Relaxed surfaces of Sr6SnO8 (Fm-3m)

Miller indices refer to the conventional cell with roughly a = 10.2 Å. A slab's termination, or an adsorbate's site, needn't be the most stable one. Unless it was free, the lattice is the bulk crystal's, which may come from another functional.

A (100) slab (24 O, 3 Sn and 18 Sr atoms), relaxed in r2SCAN with the first 15 atoms held:
45
Lattice="7.1664 0 0 0 7.1664 0 0 0 28.4688" pbc="T T F"
O 3.583 3.583 12.767
O 3.583 0 13.168
Sr 1.792 1.792 13.168
Sr 5.375 1.792 13.168
O 0 3.583 13.168
Sr 1.792 5.375 13.168
Sr 5.375 5.375 13.168
O 0 0 13.568
Sn 0 0 15.701
Sr 3.583 0 15.701
O 1.508 1.508 15.701
O 5.658 1.508 15.701
Sr 0 3.583 15.701
O 1.508 5.658 15.701
O 5.658 5.658 15.701
O 0 0 7.985
O 3.583 0 8.18
Sr 1.754 1.754 8.168
Sr 5.412 1.754 8.168
O 0 3.583 8.18
Sr 1.754 5.412 8.168
Sr 5.412 5.412 8.168
O 3.583 3.583 8.462
Sr 3.583 0 10.64
O 2.081 2.081 10.624
O 5.085 2.081 10.624
Sr 0 3.583 10.64
Sn 3.583 3.583 10.618
O 2.081 5.085 10.624
O 5.085 5.085 10.624
O 0 0 17.823
Sr 1.779 1.779 18.23
Sr 5.388 1.779 18.23
Sr 1.779 5.388 18.23
Sr 5.388 5.388 18.23
O 3.583 0 18.319
O 0 3.583 18.319
O 3.583 3.583 18.414
Sn 3.583 3.583 20.482
O 2.13 2.13 20.698
O 5.037 2.13 20.698
O 2.13 5.037 20.698
O 5.037 5.037 20.698
Sr 3.583 0 20.889
Sr 0 3.583 20.889

A (111) slab (32 O, 4 Sn and 24 Sr atoms), relaxed in r2SCAN:
60
Lattice="7.1664 0 0 0 12.4125 0 0 0 27.1026" pbc="T T F"
Sr 0.115 2.092 7.97
Sr 5.428 5.336 7.967
Sr 4.999 11.2 8.026
O 6.828 0.086 8.949
O 5.656 3.274 9.153
O 3.806 6.094 9.231
O 7.096 5.862 9.42
O 1.453 3.097 9.468
O 5.202 9.563 9.523
O 3.622 12.161 9.525
O 2.128 9.534 9.562
Sr 1.87 7.242 10.241
Sr 3.505 4.104 10.549
Sn 0.02 4.152 10.645
Sr 0.119 10.362 10.58
Sr 1.813 0.908 10.684
Sr 5.347 1.023 10.733
Sr 5.346 7.337 10.681
Sn 3.577 10.333 10.733
O 7.123 2.398 11.835
O 5.649 4.939 11.811
O 1.533 4.986 11.802
O 3.642 8.598 11.914
O 5.095 11.261 11.913
O 0.063 8.295 12.024
O 2.092 11.249 11.983
O 3.534 2.049 12.106
Sr 0.052 6.242 13.43
Sr 1.741 3.06 13.544
Sr 1.872 9.221 13.522
Sr 5.325 3.147 13.559
Sr 5.455 9.397 13.581
Sr 3.635 12.377 13.673
O 7.117 4.157 14.997
O 5.675 7.37 15.12
O 3.646 10.323 15.078
O 1.512 7.358 15.19
O 0.059 10.021 15.189
O 5.116 1.221 15.301
O 2.066 1.267 15.292
O 3.54 3.808 15.268
Sr 1.764 5.184 16.369
Sr 5.396 5.298 16.418
Sn 7.16 8.286 16.369
Sr 1.763 11.281 16.422
Sn 3.603 2.055 16.457
Sr 3.703 8.257 16.522
Sr 7.088 2.102 16.554
Sr 5.453 11.377 16.861
O 5.711 9.085 17.541
O 5.036 3.11 17.634
O 0.038 6.458 17.577
O 1.619 9.055 17.58
O 3.513 0.345 17.683
O 0.222 0.112 17.872
O 2.073 2.932 17.95
O 3.245 6.121 18.153
Sr 1.845 0.87 19.136
Sr 3.698 4.114 19.132
Sr 1.416 7.418 19.077

A (210) slab (40 O, 5 Sn and 30 Sr atoms), relaxed in r2SCAN with the first 29 atoms held:
75
Lattice="10.1348 0 0 -5.0674 11.331 0 0 0 26.1351" pbc="T T F"
O 5.067 4.174 11.278
Sr 2.534 4.532 11.457
Sr 7.601 4.532 11.457
O -2.534 10.198 11.457
Sr 0 10.198 11.457
O 2.534 10.198 11.457
Sr 5.067 10.198 11.457
O 0 4.891 11.636
O 5.067 1.312 12.232
Sr 2.534 1.133 12.591
Sr 7.601 1.133 12.591
O -2.133 6.799 12.591
Sn 0 6.799 12.591
O 2.133 6.799 12.591
O 0 0.954 12.949
O 0 8.707 13.545
Sr 0 3.399 13.724
O 2.534 3.399 13.724
Sr 5.067 3.399 13.724
O 7.601 3.399 13.724
Sr -2.534 9.065 13.724
Sr 2.534 9.065 13.724
O 5.067 9.423 13.903
O 0 5.845 14.499
Sn 0 0 14.857
O 2.133 0 14.857
O 8.001 0 14.857
Sr -2.534 5.666 14.857
Sr 2.534 5.666 14.857
O 0 3.708 7.993
Sr 2.362 3.452 8.148
Sr 7.772 3.452 8.148
O -3.163 9.162 8.063
O 3.163 9.162 8.063
O 5.067 3.287 8.441
Sn 5.067 9.291 8.431
Sr 5.067 5.561 9.222
Sr 0 5.691 9.197
O 5.067 11.124 9.217
Sr -2.447 11.317 9.17
Sr 2.447 11.317 9.17
O 2.544 5.559 9.261
O 7.591 5.559 9.261
O 5.067 0.304 9.452
O 5.067 8.035 10.041
O 2.918 2.235 10.238
O 7.217 2.235 10.238
Sr -2.493 7.855 10.231
Sr 2.493 7.855 10.231
Sn 5.067 2.25 10.258
O 0 7.777 10.657
O 5.067 5.557 15.062
O 0 1.885 15.87
Sr 2.511 2.304 16.133
Sr 7.624 2.304 16.133
Sr 0 7.935 16.105
Sr 5.067 7.965 16.116
O -2.552 7.848 16.171
O 2.552 7.848 16.171
O 5.067 2.679 16.366
O 5.067 10.375 16.795
Sn 5.067 4.677 16.909
O 3.016 4.552 17.015
O 7.119 4.552 17.015
Sr -2.422 10.254 17.005
Sr 2.422 10.254 17.005
O 0 10.287 17.179
O 5.067 6.327 18.09
O 0 6.636 18.133
Sr 0 1.021 18.177
O 2.499 0.982 18.157
O 7.636 0.982 18.157
Sr 5.067 1.039 18.258
Sr -2.328 6.408 18.263
Sr 2.328 6.408 18.263

A (311) slab (64 O, 8 Sn and 48 Sr atoms), relaxed in r2SCAN with the first 46 atoms held:
120
Lattice="12.4125 0 0 4.1375 13.7225 0 0 0 27.623" pbc="T T F"
O 12.739 2.068 11.64
O 13.61 4.957 11.64
O 14.808 8.93 11.64
O 15.679 11.818 11.64
Sn 2.069 3.119 12.284
Sr 8.275 3.119 12.284
Sr 3.103 6.549 12.284
Sr 9.309 6.549 12.284
Sn 4.138 9.98 12.284
Sr 10.344 9.98 12.284
Sr 5.172 13.411 12.284
Sr 11.378 13.411 12.284
O 2.94 1.281 12.927
O 3.811 4.169 12.927
O 5.008 8.142 12.927
O 5.879 11.03 12.927
O 10.344 4.366 13.048
O 12.413 11.228 13.048
O 9.146 0.985 13.41
O 11.215 7.846 13.41
Sr 5.172 2.183 13.811
Sr 11.378 2.183 13.811
Sr 12.413 5.614 13.811
Sr 7.241 9.044 13.811
Sr 13.447 9.044 13.811
Sr 14.481 12.475 13.811
O 1.198 3.381 14.213
O 3.267 10.243 14.213
O 0 0 14.575
O 2.069 6.861 14.575
O 6.533 0.197 14.696
O 7.404 3.086 14.696
O 8.602 7.058 14.696
O 9.473 9.947 14.696
Sr 2.069 1.248 15.339
Sn 8.275 1.248 15.339
Sr 3.103 4.678 15.339
Sr 9.309 4.678 15.339
Sr 4.138 8.109 15.339
Sn 10.344 8.109 15.339
Sr 5.172 11.539 15.339
Sr 11.378 11.539 15.339
O 10.017 2.298 15.983
O 11.215 6.271 15.983
O 12.086 9.159 15.983
O 13.283 13.132 15.983
Sr 10.681 2.442 7.767
Sr 5.515 5.779 7.757
Sr 12.76 9.304 7.79
O 13.84 7.342 8.198
O 11.657 0.535 8.3
O 12.46 3.616 8.575
O 6.616 3.943 8.61
O 7.422 6.724 8.624
O 14.547 10.471 8.575
O 8.775 10.644 8.726
O 9.579 13.647 8.739
Sr 7.225 1.405 9.169
Sr 1.75 5.2 9.156
Sr 9.326 8.372 9.183
Sr 3.887 12.111 9.157
Sr 1.168 1.56 9.258
Sr 3.178 8.499 9.33
Sn 10.212 11.856 9.432
Sn 8.193 4.982 9.478
O 9.166 3.167 9.656
O 4.269 6.169 9.719
O 11.312 9.999 9.685
O 9.885 5.984 9.94
O 11.964 12.845 9.961
O 6.08 13.108 10.09
O 2.963 2.901 10.359
O 5.051 9.673 10.378
Sr 7.141 10.97 10.567
Sr 4.068 0.545 10.676
Sr 11.407 4.068 10.704
Sr 13.457 11.024 10.689
Sr 5.083 3.989 10.759
Sr 6.204 7.513 10.82
O 7.323 5.212 11.304
O 9.397 12.071 11.318
O 6.252 1.88 11.442
O 8.304 8.663 11.445
O 4.102 2.529 16.18
O 6.146 9.313 16.177
O 5.047 5.891 16.324
O 7.123 12.763 16.3
Sr 7.249 7.194 16.801
Sr 11.401 0.331 16.915
Sr 6.246 3.636 16.859
Sr 13.467 7.292 16.94
Sr 5.197 0.205 16.953
Sr 8.384 10.596 17.055
O 9.414 8.358 17.243
O 7.407 1.561 17.267
O 10.456 11.78 17.537
O 1.251 1.103 17.661
O 3.364 7.953 17.685
O 8.125 5.013 17.895
O 4.397 12.082 17.909
O 2.371 5.218 17.997
Sn 4.2 6.178 18.153
Sn 6.319 13.033 18.183
Sr 10.303 6.345 18.292
Sr 5.129 9.638 18.443
Sr 12.329 13.167 18.356
Sr 3.038 2.667 18.45
Sr 9.695 2.785 18.452
Sr 11.716 9.764 18.486
O 3.696 0.452 18.88
O 6.848 11.229 18.898
O 4.94 4.437 19.01
O 5.808 7.2 19.005
O 12.292 7.393 19.04
O 10.226 0.552 19.056
O 13.347 11.237 19.319
O 11.124 4.424 19.434
Sr 15.24 12.312 19.826
Sr 6.875 5.354 19.863
Sr 13.088 5.43 19.858
